Relaxed structures from a DFT study of La on Zr's site in ZrSiO4 (I41/amd)

They can include metastable forms and reference structures, such as a clean host or a free molecule. Learned potentials proposed many of the starting structures, and made any amorphous part.

A periodic cell (1 La, 120 O, 30 Si and 29 Zr atoms, charge -1), relaxed in DD-r2SCAN (25.7% exact exchange):
180
Lattice="-9.8774 3.2925 -8.9279 3.2925 9.8774 8.9279 9.8774 -3.2925 -8.9279" pbc="T T T"
O -0.008 1.009 -15.99
O 1.287 3.293 -14.276
O 1.205 -0.04 -13.805
Zr 3.284 0 -13.387
Si -0.001 3.292 -13.323
O -3.345 2.074 -12.947
O 3.339 2.07 -12.948
O -0.002 2.071 -12.267
O 0 4.514 -12.267
Si -3.307 3.295 -11.897
Si 3.304 3.29 -11.897
O 2.066 0 -11.49
O 4.486 -0.015 -11.474
O 2.087 6.576 -11.481
O -4.51 3.301 -10.821
O -2.089 3.294 -10.839
O 2.087 3.291 -10.839
O 4.508 3.283 -10.821
Si 3.267 -0.008 -10.418
Zr -6.59 3.29 -10.414
Zr -0.001 3.292 -10.399
Si 3.298 6.573 -10.418
O 6.544 -1.206 -10.001
O -0.01 1.207 -9.977
O 6.537 1.211 -10.005
O 0.008 5.377 -9.977
O -3.302 1.232 -9.363
O 3.244 1.207 -9.361
O -3.246 5.378 -9.361
O 3.3 5.353 -9.363
O 3.295 7.776 -9.35
Si 6.464 0.003 -8.934
Zr -3.297 3.313 -8.931
Zr 3.295 3.272 -8.931
Si 0.021 6.591 -8.925
Zr 3.289 9.853 -8.942
O -7.79 3.281 -8.517
O -5.374 3.303 -8.496
O -1.213 3.294 -8.501
O 1.211 3.291 -8.501
O 5.372 3.282 -8.496
O 1.179 -0.012 -7.853
O 5.233 -0.003 -7.905
O -1.181 6.597 -7.853
O 1.228 6.577 -7.861
O 5.377 6.57 -7.863
O 7.593 0.007 -7.816
Zr 3.24 -0.011 -7.433
Si -6.59 3.293 -7.437
Si -0.001 3.292 -7.439
Si 6.588 3.291 -7.437
Zr 3.302 6.534 -7.445
Zr -3.242 6.595 -7.433
O -3.306 2.113 -7.025
O 3.284 2.063 -7.017
O -3.286 4.522 -7.017
O 3.303 4.472 -7.025
O 3.294 8.526 -6.973
O 6.572 -2.089 -6.361
O -0.003 2.08 -6.377
O 6.575 2.091 -6.36
O -6.577 4.494 -6.36
O 0.001 4.504 -6.377
O 6.597 4.506 -6.376
O 0.009 8.666 -6.382
Si -3.3 3.314 -5.953
Si 3.298 3.271 -5.953
Zr 6.559 0.002 -5.936
Zr -6.561 6.583 -5.936
Zr 0.02 6.588 -5.947
Zr 6.584 6.585 -5.949
Si 3.288 9.757 -5.944
O 2.06 -0.009 -5.515
O 4.482 -0.004 -5.528
O 2.085 6.537 -5.517
O 4.514 6.532 -5.517
O -4.484 6.589 -5.528
O -2.062 6.594 -5.515
O 8.588 -0.001 -5.348
O -4.507 3.299 -4.883
O -2.086 3.301 -4.901
O 2.084 3.283 -4.901
O 4.505 3.286 -4.883
O 8.671 3.332 -4.877
O 2.08 9.831 -4.873
O -2.084 9.871 -4.885
Si 3.279 -0.007 -4.46
Zr -0.001 3.292 -4.479
Zr 6.592 3.293 -4.459
Si -3.281 6.591 -4.46
Si 3.299 6.561 -4.46
Zr -0.003 9.882 -4.464
O 0.008 7.802 -4.057
O -0.002 1.205 -4.04
O 6.536 1.222 -4.02
O 0 5.38 -4.039
O 6.596 5.374 -4.039
O -6.534 7.804 -4.019
O 6.572 7.796 -4.039
O -3.294 1.225 -3.388
O 3.282 1.204 -3.397
O -3.284 5.38 -3.397
O 3.291 5.36 -3.387
O 9.862 5.39 -3.404
O -3.3 7.802 -3.396
O 3.306 7.78 -3.403
Zr -3.3 3.3 -2.979
Zr 3.298 3.285 -2.979
Zr 9.884 3.299 -2.971
Si 0.002 6.598 -2.981
Si 6.584 6.585 -2.975
Zr -3.294 9.877 -2.975
Zr 3.284 9.87 -2.971
O -1.223 3.294 -2.611
O 1.221 3.291 -2.611
O 7.809 3.292 -2.563
O -5.369 9.884 -2.554
O -1.218 9.871 -2.554
O 1.203 9.886 -2.553
O 5.389 3.307 -2.546
O 1.218 -0.052 -1.932
O -1.22 6.636 -1.931
O 1.221 6.633 -1.93
O 5.373 6.573 -1.911
O 7.795 6.597 -1.911
Si -0.001 3.292 -1.555
Si 6.608 3.3 -1.49
Zr -3.289 6.587 -1.486
Zr 3.292 6.577 -1.491
Zr 9.876 6.592 -1.491
Si -0.008 9.89 -1.49
O 3.338 2.081 -1.077
O 3.331 4.498 -1.073
O 9.883 4.506 -1.067
O -3.3 8.668 -1.065
O 3.285 8.664 -1.067
O -3.287 11.087 -1.065
O -0.001 2.004 -0.602
O -0.002 4.581 -0.602
O 6.636 4.515 -0.433
O -0.005 8.687 -0.422
O 6.531 8.654 -0.433
Si 3.412 3.289 -0.007
Zr 0.001 6.61 -0.014
Zr 6.584 6.585 -0.001
Si -3.294 9.877 0
Si 3.27 9.871 0.003
O -2.09 6.596 0.411
O 2.09 6.594 0.409
O 4.505 6.572 0.426
O 8.662 6.597 0.426
O 11.078 6.576 0.409
O 4.642 3.295 1.023
O 2.283 3.285 1.112
O -2.086 9.892 1.065
O 2.062 9.885 1.067
La -0.001 3.292 1.489
Si 3.29 6.581 1.487
Si 9.877 6.589 1.487
Zr -0.012 9.929 1.483
O 6.598 5.378 1.913
O 0.006 5.576 1.866
O 6.569 7.792 1.913
O -0.004 7.936 1.955
O 3.281 7.797 2.546
O 3.303 5.381 2.566
O -3.306 11.956 2.552
Si 6.584 6.585 2.978
Si 0.002 6.705 2.984
Zr 3.271 9.874 2.981
O -1.224 9.93 3.411
O 1.206 9.925 3.411
O 5.374 6.591 4.043
O 1.21 6.631 4.054
Zr 3.293 6.581 4.464
Si -0.009 9.902 4.468
O 3.282 8.661 4.871
O 6.59 8.661 5.531
Si 3.289 9.864 5.947
O 2.069 9.83 6.998

A periodic cell (1 La, 120 O, 30 Si and 29 Zr atoms, charge -1), relaxed in r2SCAN:
180
Lattice="-9.9343 3.3114 -8.9818 3.3114 9.9343 8.9818 9.9343 -3.3114 -8.9818" pbc="T T T"
O -0.008 1.019 -16.086
O 1.295 3.312 -14.365
O 1.213 -0.038 -13.888
Zr 3.303 0 -13.468
Si -0.001 3.311 -13.405
O -3.363 2.084 -13.026
O 3.358 2.081 -13.027
O -0.002 2.082 -12.343
O 0.001 4.541 -12.343
Si -3.325 3.314 -11.969
Si 3.324 3.309 -11.969
O 2.078 0 -11.561
O 2.099 6.615 -11.551
O 4.514 -0.014 -11.545
O -4.536 3.32 -10.887
O -2.099 3.313 -10.904
O 2.098 3.31 -10.904
O 4.535 3.303 -10.887
Si 3.287 -0.008 -10.481
Zr -6.628 3.309 -10.478
Zr -0.001 3.311 -10.463
Si 3.317 6.612 -10.481
O 6.584 -1.213 -10.062
O 6.577 1.219 -10.066
O -0.009 1.216 -10.038
O 0.008 5.407 -10.038
O -3.321 1.239 -9.419
O 3.264 1.215 -9.418
O -3.265 5.408 -9.418
O 3.32 5.384 -9.419
O 3.315 7.823 -9.406
Si 6.503 0.003 -8.989
Zr -3.315 3.331 -8.986
Zr 3.314 3.292 -8.986
Si 0.021 6.629 -8.98
O -7.835 3.3 -8.569
O -1.22 3.313 -8.554
O 1.219 3.31 -8.554
O -5.404 3.322 -8.548
O 5.403 3.301 -8.548
O 5.264 -0.003 -7.952
O 1.188 -0.012 -7.901
O 7.641 0.007 -7.865
O -1.189 6.635 -7.901
O 1.236 6.615 -7.909
O 5.407 6.609 -7.91
Zr 3.26 -0.01 -7.478
Si -6.628 3.312 -7.482
Si -0.001 3.311 -7.484
Si 6.627 3.31 -7.482
Zr -3.262 6.633 -7.478
Zr 3.321 6.572 -7.491
O -3.324 2.123 -7.068
O 3.303 2.075 -7.06
O -3.304 4.548 -7.06
O 3.323 4.5 -7.068
O 3.314 8.576 -7.017
O 6.611 -2.099 -6.4
O -0.002 2.092 -6.415
O 6.613 2.102 -6.398
O -6.614 4.521 -6.398
O 0.001 4.531 -6.415
O 6.636 4.533 -6.414
O 0.01 8.715 -6.42
Zr 6.599 0.002 -5.972
Si -3.318 3.333 -5.989
Si 3.317 3.29 -5.989
Zr -6.601 6.621 -5.972
Zr 0.019 6.626 -5.983
Zr 6.622 6.623 -5.986
Si 3.308 9.815 -5.98
O 4.511 -0.004 -5.562
O -4.512 6.627 -5.562
O 2.096 6.576 -5.551
O 4.541 6.571 -5.551
O 2.072 -0.009 -5.549
O -2.073 6.632 -5.549
O 8.638 -0.001 -5.383
O -4.533 3.318 -4.912
O -2.096 3.32 -4.93
O 2.095 3.303 -4.93
O 4.532 3.305 -4.912
O 8.72 3.35 -4.906
O -2.095 9.927 -4.915
O 2.092 9.889 -4.903
Si 3.3 -0.007 -4.487
Zr -0.001 3.311 -4.506
Zr 6.63 3.311 -4.486
Si -3.301 6.629 -4.487
Si 3.319 6.599 -4.488
Zr -0.003 9.938 -4.491
O -0.002 1.213 -4.065
O 0.001 5.41 -4.065
O 6.634 5.404 -4.065
O 0.008 7.847 -4.082
O 6.61 7.841 -4.065
O 6.575 1.23 -4.046
O -6.572 7.85 -4.044
O -3.312 1.233 -3.408
O 3.303 1.212 -3.418
O -3.304 5.411 -3.418
O 3.311 5.39 -3.408
O 9.919 5.42 -3.424
O -3.319 7.848 -3.417
O 3.325 7.826 -3.424
Zr -3.319 3.319 -2.998
Zr 3.318 3.304 -2.998
Zr 9.941 3.318 -2.989
Si 0.002 6.636 -3
Si 6.622 6.623 -2.993
Zr -3.312 9.934 -2.993
Zr 3.304 9.927 -2.989
O -1.23 3.313 -2.626
O 1.229 3.31 -2.626
O 5.42 3.326 -2.563
O 7.855 3.311 -2.579
O -5.399 9.942 -2.57
O -1.225 9.927 -2.57
O 1.212 9.943 -2.569
O 1.226 -0.051 -1.943
O 5.404 6.611 -1.922
O 7.841 6.635 -1.922
O -1.228 6.674 -1.943
O 1.23 6.67 -1.941
Si -0.001 3.311 -1.564
Si 6.646 3.319 -1.499
Zr -3.308 6.625 -1.496
Zr 3.311 6.615 -1.5
Zr 9.934 6.63 -1.5
Si -0.007 9.945 -1.499
O 3.356 2.092 -1.084
O 3.349 4.525 -1.081
O 9.94 4.533 -1.075
O -3.319 8.717 -1.072
O 3.305 8.713 -1.075
O -3.305 11.152 -1.072
O 0 2.016 -0.603
O -0.001 4.607 -0.603
O 6.675 4.542 -0.435
O -0.004 8.734 -0.424
O 6.57 8.704 -0.435
Si 3.43 3.309 -0.007
Zr 0.002 6.646 -0.015
Zr 6.622 6.623 -0.001
Si -3.312 9.934 -0.001
Si 3.29 9.928 0.002
Zr -6.626 13.223 -0.015
O -2.1 6.634 0.413
O 2.101 6.632 0.411
O 4.533 6.61 0.428
O 8.712 6.636 0.428
O 11.143 6.614 0.411
O 4.669 3.315 1.03
O 2.292 3.304 1.117
O -2.097 9.949 1.071
O 2.074 9.942 1.073
La -0.001 3.311 1.498
Si 3.31 6.619 1.495
Si 9.935 6.627 1.495
Zr -0.011 9.985 1.491
O 6.637 5.408 1.924
O 0.007 5.604 1.878
O 6.608 7.838 1.924
O -0.004 7.981 1.965
O 3.322 5.411 2.582
O 3.3 7.842 2.561
O -3.325 12.024 2.567
Si 6.622 6.623 2.996
Si 0.002 6.743 3.002
Zr 3.291 9.931 2.999
O -1.231 9.987 3.43
O 1.215 9.982 3.431
O 5.405 6.63 4.067
O 1.219 6.668 4.079
Zr 3.313 6.619 4.491
Si -0.008 9.958 4.494
O 3.302 8.71 4.9
O 6.63 8.71 5.565
Si 3.308 9.921 5.982
O 2.081 9.887 7.04

The perfect supercell (120 O, 30 Si and 30 Zr atoms), relaxed in HSEsol:
180
Lattice="-9.8606 3.2869 -8.9047 3.2869 9.8606 8.9047 9.8606 -3.2869 -8.9047" pbc="T T T"
O 0 1.21 -15.911
Si -0.001 0 -14.841
O 1.209 3.287 -14.427
O 1.209 0 -13.77
Zr 3.286 0 -13.357
Si 0 3.287 -13.357
O -3.287 2.077 -12.943
O 3.286 2.077 -12.943
O 0 2.077 -12.286
O -0.001 4.497 -12.286
Zr -0.001 0 -11.872
Si -3.287 3.287 -11.872
Si 3.286 3.287 -11.873
O 2.076 0 -11.459
O 4.496 0 -11.459
O 2.076 6.574 -11.459
O -4.497 3.287 -10.802
O -2.077 3.287 -10.802
O 2.076 3.287 -10.802
O 4.496 3.287 -10.802
Si 3.286 0 -10.388
Zr -6.574 3.287 -10.388
Zr -0.001 3.287 -10.388
Si 3.286 6.574 -10.388
O 6.573 -1.21 -9.975
O -0.001 1.21 -9.975
O 6.573 1.21 -9.975
O -0.001 5.364 -9.975
O -3.287 1.21 -9.318
O 3.286 1.21 -9.318
O -3.287 5.364 -9.318
O 3.286 5.364 -9.318
O 3.286 7.784 -9.318
Si -0.001 0 -8.904
Si 6.573 0 -8.904
Zr -3.287 3.287 -8.904
Zr 3.286 3.287 -8.904
Si -0.001 6.574 -8.904
O -7.784 3.287 -8.491
O -5.364 3.287 -8.491
O -1.211 3.287 -8.491
O 1.209 3.287 -8.491
O 5.363 3.287 -8.491
O 1.209 0 -7.834
O 5.363 0 -7.834
O 7.783 0 -7.834
O -1.21 6.574 -7.834
O 1.209 6.574 -7.834
O 5.363 6.574 -7.834
Zr 3.286 0 -7.42
Si -6.574 3.287 -7.42
Si -0.001 3.287 -7.42
Si 6.573 3.287 -7.42
Zr -3.287 6.574 -7.42
Zr 3.286 6.574 -7.42
O -3.287 2.077 -7.006
O 3.286 2.077 -7.007
O -3.287 4.497 -7.007
O 3.286 4.497 -7.007
O 3.286 8.651 -7.007
O 6.573 -2.077 -6.35
O -0.001 2.077 -6.35
O 6.573 2.077 -6.35
O -6.574 4.497 -6.35
O 0 4.497 -6.35
O 6.573 4.497 -6.35
O -0.001 8.651 -6.35
Zr -0.001 0 -5.936
Zr 6.573 0 -5.936
Si -3.287 3.287 -5.936
Si 3.286 3.287 -5.936
Zr -6.574 6.574 -5.936
Zr -0.001 6.574 -5.936
Zr 6.573 6.574 -5.936
O 2.076 0 -5.522
O 4.496 0 -5.522
O 8.65 0 -5.522
O -4.497 6.574 -5.522
O -2.077 6.574 -5.522
O 2.076 6.574 -5.522
O 4.496 6.574 -5.522
O -4.497 3.287 -4.866
O -2.077 3.287 -4.866
O 2.076 3.287 -4.866
O 4.496 3.287 -4.866
O 8.65 3.287 -4.866
O -2.077 9.861 -4.866
O 2.076 9.86 -4.866
Si 3.286 0 -4.452
Zr -0.001 3.287 -4.452
Zr 6.573 3.287 -4.452
Si -3.287 6.574 -4.452
Si 3.286 6.574 -4.452
Zr -0.001 9.861 -4.452
O -0.001 1.21 -4.038
O 6.573 1.21 -4.038
O -0.001 5.364 -4.038
O 6.573 5.364 -4.038
O -6.574 7.784 -4.038
O -0.001 7.784 -4.038
O 6.573 7.784 -4.038
O -3.287 1.21 -3.381
O 3.286 1.21 -3.381
O -3.287 5.364 -3.381
O 3.286 5.364 -3.381
O 9.86 5.364 -3.381
O -3.287 7.784 -3.381
O 3.286 7.784 -3.381
Si -0.001 0 -2.968
Zr -3.287 3.287 -2.968
Zr 3.286 3.287 -2.968
Zr 9.86 3.287 -2.968
Si -0.001 6.574 -2.968
Si 6.573 6.574 -2.968
Zr -3.287 9.86 -2.968
O -1.21 3.287 -2.554
O 1.209 3.287 -2.554
O 5.363 3.287 -2.554
O 7.783 3.287 -2.554
O -5.364 9.861 -2.554
O -1.211 9.861 -2.554
O 1.209 9.86 -2.554
O 1.209 0 -1.897
O -1.21 6.574 -1.897
O 1.209 6.574 -1.897
O 5.363 6.574 -1.897
O 7.783 6.574 -1.897
Si -0.001 3.287 -1.484
Si 6.573 3.287 -1.484
Zr -3.287 6.574 -1.484
Zr 3.286 6.574 -1.484
Zr 9.86 6.574 -1.484
Si -0.001 9.86 -1.484
O 3.286 2.077 -1.07
O 3.286 4.497 -1.07
O 9.86 4.497 -1.07
O -3.287 8.651 -1.07
O 3.286 8.651 -1.07
O -3.287 11.07 -1.07
O -0.001 2.077 -0.413
O 0 4.497 -0.413
O 6.573 4.497 -0.413
O -0.001 8.651 -0.413
O 6.573 8.651 -0.413
Zr -0.001 0 0
Si 3.286 3.287 0
Zr -0.001 6.574 0
Zr 6.573 6.574 0
Si -3.287 9.86 0
O -2.077 6.574 0.414
O 2.076 6.574 0.414
O 4.496 6.574 0.414
O 8.65 6.574 0.414
O 11.07 6.574 0.414
O 2.076 3.287 1.071
O 4.496 3.287 1.071
O -2.077 9.86 1.071
O 2.076 9.86 1.071
Zr -0.001 3.287 1.484
Si 3.286 6.574 1.485
Si 9.86 6.574 1.485
Zr -0.001 9.86 1.484
O 0 5.364 1.898
O 6.573 5.364 1.898
O -0.001 7.784 1.898
O 6.573 7.784 1.898
O 3.286 5.364 2.555
O 3.286 7.784 2.555
O -3.287 11.937 2.555
Si -0.001 6.574 2.969
Si 6.573 6.574 2.969
O -1.211 9.86 3.382
O 1.209 9.86 3.382
O 1.209 6.574 4.039
O 5.363 6.574 4.039
Zr 3.286 6.574 4.453
Si -0.001 9.86 4.453
O 3.286 8.651 4.866
O 6.573 8.651 5.523
O 2.076 9.861 7.007

A periodic cell (1 La, 120 O, 30 Si and 29 Zr atoms, charge +1, net moment 2 μB), relaxed in HSEsol:
180
Lattice="-9.8606 3.2869 -8.9047 3.2869 9.8606 8.9047 9.8606 -3.2869 -8.9047" pbc="T T T"
O 0.027 0.834 -16.002
O 1.338 3.11 -14.141
O 1.187 -0.037 -13.734
Zr 3.262 -0.05 -13.364
Si -0.041 3.26 -13.221
O 3.16 2.12 -12.958
O -3.336 2.08 -12.923
O -0.016 2.06 -12.171
O 0.013 4.511 -12.23
Si -3.301 3.296 -11.862
Si 3.254 3.352 -11.858
O 2.056 -0.007 -11.466
O 4.46 0.036 -11.484
O 2.084 6.599 -11.438
O 4.486 3.24 -10.831
O -4.505 3.304 -10.785
O -2.085 3.293 -10.797
O 2.06 3.328 -10.788
Si 3.26 -0.006 -10.396
Zr -6.57 3.278 -10.394
Si 3.295 6.591 -10.376
Zr -0.02 3.301 -10.33
O 6.528 -1.2 -9.992
O 6.523 1.212 -9.989
O 0.006 5.377 -9.958
O -0.008 1.209 -9.93
O -3.31 1.23 -9.316
O 3.232 1.203 -9.331
O 3.314 5.342 -9.343
O -3.248 5.37 -9.325
O 3.295 7.779 -9.257
Si 6.462 0.005 -8.915
Zr 3.284 3.24 -8.913
Zr -3.305 3.302 -8.899
Si 0.037 6.587 -8.9
O -7.809 3.244 -8.517
O -5.386 3.299 -8.482
O -1.219 3.307 -8.475
O 1.209 3.296 -8.477
O 5.354 3.279 -8.497
O 5.245 0.002 -7.863
O 1.182 -0.018 -7.819
O 7.607 -0.001 -7.799
O 1.24 6.542 -7.824
O -1.17 6.602 -7.826
O 5.363 6.571 -7.844
Zr 3.238 -0.025 -7.415
Si -6.608 3.285 -7.426
Si -0.004 3.303 -7.412
Si 6.571 3.275 -7.428
Zr 3.325 6.428 -7.449
Zr -3.223 6.58 -7.436
O 3.283 2.045 -7.015
O -3.315 2.105 -7.009
O 3.283 4.442 -7.011
O -3.289 4.519 -7.01
O 3.029 8.335 -6.643
O -0.009 2.089 -6.354
O 6.579 4.49 -6.363
O 0.028 8.663 -6.358
O 6.576 -2.074 -6.345
O 6.561 2.075 -6.346
O -6.588 4.488 -6.34
O 0.009 4.518 -6.349
Zr -6.461 6.596 -5.974
Zr -0.021 0.007 -5.945
Zr 6.527 0.003 -5.926
Si 3.292 3.234 -5.932
Si -3.307 3.311 -5.94
Zr -0.012 6.601 -5.938
Zr 6.596 6.552 -5.944
Si 3.232 9.742 -5.831
O 2.056 -0.007 -5.512
O 4.475 -0.01 -5.524
O 4.539 6.469 -5.516
O -4.469 6.553 -5.512
O -2.055 6.59 -5.518
O 2.127 6.629 -5.514
O 8.622 -0.027 -5.358
O -4.522 3.315 -4.871
O -2.093 3.306 -4.883
O 2.078 3.269 -4.883
O 4.5 3.269 -4.866
O 8.656 3.31 -4.858
O -2.088 9.857 -4.869
O 2.047 9.924 -4.782
Zr -0.005 3.303 -4.477
Zr 6.585 3.282 -4.453
Si 3.271 -0.007 -4.45
Si -3.259 6.581 -4.443
Si 3.365 6.57 -4.429
Zr -0.033 9.879 -4.435
O -0.007 1.228 -4.059
O 0.045 5.398 -4.058
O 0.007 7.805 -4.054
O 6.545 1.217 -4.028
O 6.598 5.354 -4.04
O -6.524 7.818 -4.036
O 6.559 7.772 -4.04
O -3.302 1.23 -3.381
O 3.281 1.204 -3.382
O -3.267 5.37 -3.384
O 3.265 5.355 -3.388
O 9.84 5.382 -3.384
O -3.294 7.792 -3.384
O 3.335 7.786 -3.382
Si -0.007 0.007 -3.017
Zr -3.297 3.297 -2.978
Zr 3.294 3.274 -2.978
Zr 9.864 3.308 -2.959
Si 0.014 6.602 -2.972
Si 6.572 6.558 -2.967
Zr -3.295 9.865 -2.968
Zr 3.263 9.853 -2.902
O -1.222 3.319 -2.618
O 1.22 3.305 -2.615
O 5.375 3.295 -2.551
O 7.798 3.285 -2.563
O -5.363 9.908 -2.543
O -1.229 9.861 -2.549
O 1.19 9.862 -2.524
O 1.209 -0.037 -1.955
O -1.213 6.611 -1.923
O 1.225 6.631 -1.909
O 5.358 6.55 -1.905
O 7.779 6.583 -1.897
Si -0.002 3.322 -1.565
Si 6.594 3.292 -1.491
Zr -3.276 6.573 -1.49
Zr 3.284 6.564 -1.474
Zr 9.841 6.584 -1.493
Si -0.026 9.87 -1.47
O 3.307 2.072 -1.073
O 3.322 4.491 -1.082
O 9.881 4.509 -1.065
O -3.304 8.648 -1.072
O 3.275 8.646 -1.055
O -3.278 11.07 -1.073
O -0.007 2.018 -0.611
O 0.002 4.564 -0.558
O 6.62 4.504 -0.424
O 6.545 8.638 -0.433
O -0.027 8.665 -0.4
Zr -0.013 0.02 -0.149
Si 3.391 3.286 -0.013
Zr 0.002 6.594 0.001
Zr 6.574 6.57 -0.001
Si -3.284 9.859 -0.008
Si 3.263 9.851 0.02
O -2.085 6.568 0.399
O 2.085 6.58 0.402
O 4.499 6.561 0.414
O 8.654 6.586 0.416
O 11.076 6.572 0.382
O 4.617 3.291 1.038
O 2.264 3.297 1.127
O -2.087 9.867 1.072
O 2.054 9.864 1.081
La -0.003 3.222 1.479
Si 3.285 6.576 1.48
Si 9.875 6.587 1.475
Zr -0.012 9.897 1.486
O 6.576 5.355 1.902
O 0.037 5.497 1.881
O 6.556 7.771 1.894
O -0.008 7.879 1.928
O 3.275 7.785 2.546
O 3.293 5.369 2.559
O -3.338 11.931 2.552
Si 6.563 6.567 2.967
Si 0.006 6.659 2.978
O -1.219 9.901 3.389
O 1.204 9.897 3.392
O 5.356 6.576 4.039
O 1.212 6.608 4.059
Zr 3.286 6.599 4.45
Si -0.007 9.883 4.455
O 3.275 8.66 4.828
O 6.58 8.646 5.525
O 2.061 9.828 6.947

A periodic cell (1 La, 120 O, 30 Si and 29 Zr atoms, net moment 1 μB), relaxed in HSEsol:
180
Lattice="-9.8606 3.2869 -8.9047 3.2869 9.8606 8.9047 9.8606 -3.2869 -8.9047" pbc="T T T"
O 0.03 0.829 -16.008
O 1.282 3.263 -14.248
O 1.193 -0.028 -13.735
Zr 3.28 0 -13.353
Si 0 3.286 -13.28
O -3.357 2.074 -12.916
O 3.337 2.064 -12.928
O 0.008 2.078 -12.205
O 0.003 4.514 -12.232
Si -3.299 3.295 -11.864
Si 3.299 3.282 -11.869
Zr -0.012 0.019 -11.819
O 2.066 0.002 -11.462
O 4.484 -0.024 -11.456
O 2.081 6.601 -11.439
O -4.503 3.304 -10.782
O -2.084 3.287 -10.8
O 2.085 3.281 -10.801
O 4.502 3.271 -10.788
Si 3.269 -0.019 -10.392
Zr -6.565 3.281 -10.396
Zr -0.003 3.3 -10.367
Si 3.291 6.59 -10.376
O 6.548 -1.205 -9.987
O 6.525 1.21 -9.988
O 0.008 5.375 -9.959
O -0.009 1.213 -9.943
O -3.31 1.23 -9.321
O 3.248 1.195 -9.33
O 3.299 5.347 -9.337
O -3.248 5.368 -9.329
O 3.294 7.78 -9.259
Si 6.461 0.002 -8.913
Zr 3.289 3.24 -8.925
Zr -3.296 3.305 -8.903
Si 0.026 6.583 -8.898
O -7.805 3.241 -8.525
O -5.383 3.299 -8.483
O -1.213 3.304 -8.486
O 1.215 3.295 -8.49
O 5.356 3.282 -8.481
O 5.235 -0.01 -7.874
O 1.182 -0.011 -7.824
O 7.596 0.007 -7.793
O 1.231 6.546 -7.824
O -1.181 6.596 -7.824
O 5.36 6.573 -7.844
Zr 3.241 -0.024 -7.414
Si -6.608 3.282 -7.429
Si 0.001 3.3 -7.424
Si 6.576 3.283 -7.421
Zr 3.319 6.43 -7.45
Zr -3.252 6.581 -7.424
O 3.283 2.045 -7.014
O -3.303 2.103 -7.014
O 3.281 4.446 -7.011
O -3.287 4.515 -7.009
O 3.032 8.339 -6.642
O -0.003 2.087 -6.362
O 0.013 4.514 -6.356
O 6.586 4.499 -6.357
O 0.025 8.66 -6.36
O 6.573 -2.079 -6.344
O 6.563 2.083 -6.34
O -6.597 4.484 -6.347
Zr 6.544 0.004 -5.922
Si 3.294 3.236 -5.935
Si -3.299 3.307 -5.941
Zr -6.552 6.569 -5.925
Zr -0.026 6.597 -5.94
Zr 6.595 6.568 -5.934
Si 3.239 9.747 -5.832
O 2.055 -0.009 -5.51
O 4.476 -0.008 -5.526
O 4.535 6.471 -5.517
O -4.484 6.576 -5.527
O -2.065 6.585 -5.51
O 2.121 6.63 -5.515
O 8.576 -0.032 -5.339
O -4.507 3.291 -4.869
O -2.083 3.305 -4.887
O 2.079 3.269 -4.885
O 4.501 3.276 -4.867
O 8.656 3.315 -4.858
O -2.088 9.853 -4.866
O 2.049 9.926 -4.788
Si 3.275 -0.008 -4.452
Zr -0.003 3.298 -4.481
Zr 6.586 3.286 -4.451
Si -3.288 6.581 -4.448
Si 3.36 6.578 -4.43
Zr -0.031 9.881 -4.437
O -0.006 1.219 -4.063
O 0.044 5.396 -4.061
O 0.004 7.803 -4.058
O 6.532 1.223 -4.02
O 6.599 5.361 -4.036
O -6.53 7.795 -4.011
O 6.558 7.781 -4.04
O -3.288 1.225 -3.378
O 3.282 1.205 -3.386
O -3.284 5.369 -3.385
O 3.263 5.361 -3.39
O 9.839 5.38 -3.386
O -3.301 7.79 -3.381
O 3.335 7.796 -3.386
Zr -3.297 3.296 -2.976
Zr 3.295 3.277 -2.977
Zr 9.864 3.298 -2.961
Si 0.012 6.601 -2.976
Si 6.572 6.571 -2.968
Zr -3.296 9.86 -2.966
O -1.218 3.318 -2.621
O 1.22 3.302 -2.619
O 5.375 3.302 -2.551
O 7.796 3.288 -2.561
O -5.363 9.902 -2.539
O -1.227 9.855 -2.549
O 1.193 9.865 -2.529
O 1.212 -0.042 -1.962
O -1.214 6.612 -1.928
O 1.226 6.635 -1.916
O 5.358 6.553 -1.904
O 7.779 6.588 -1.896
Si 0.001 3.322 -1.565
Si 6.593 3.294 -1.488
Zr -3.281 6.573 -1.485
Zr 3.285 6.568 -1.475
Zr 9.842 6.582 -1.494
Si -0.022 9.871 -1.474
O 3.313 2.074 -1.084
O 3.321 4.491 -1.088
O 9.873 4.507 -1.064
O -3.3 8.651 -1.069
O 3.28 8.65 -1.06
O -3.277 11.07 -1.073
O -0.005 2.015 -0.618
O 0.005 4.571 -0.569
O 6.62 4.507 -0.424
O 6.525 8.63 -0.423
O -0.023 8.667 -0.403
Zr -0.01 0.027 -0.153
Si 3.392 3.285 -0.013
Zr 0 6.593 -0.004
Zr 6.572 6.568 0.002
Si -3.284 9.862 -0.005
Si 3.265 9.856 0.012
O -2.086 6.579 0.399
O 2.084 6.576 0.401
O 4.497 6.553 0.415
O 8.655 6.589 0.416
O 11.077 6.567 0.381
O 4.618 3.288 1.028
O 2.258 3.283 1.107
O -2.086 9.873 1.073
O 2.055 9.867 1.074
La -0.003 3.236 1.498
Si 3.284 6.563 1.484
Si 9.876 6.585 1.474
Zr -0.012 9.9 1.482
O 6.583 5.361 1.901
O 0.007 5.521 1.861
O 6.552 7.772 1.9
O -0.002 7.892 1.934
O 3.276 7.78 2.542
O -3.335 11.932 2.548
O 3.294 5.365 2.568
Si 6.562 6.567 2.971
Si 0.004 6.664 2.974
Zr 3.268 9.86 2.955
O -1.215 9.907 3.39
O 1.208 9.899 3.391
O 5.356 6.574 4.044
O 1.21 6.608 4.054
Zr 3.283 6.569 4.451
Si -0.003 9.882 4.454
O 3.276 8.647 4.823
O 6.582 8.645 5.524
Si 3.281 9.855 5.882
O 2.063 9.819 6.944
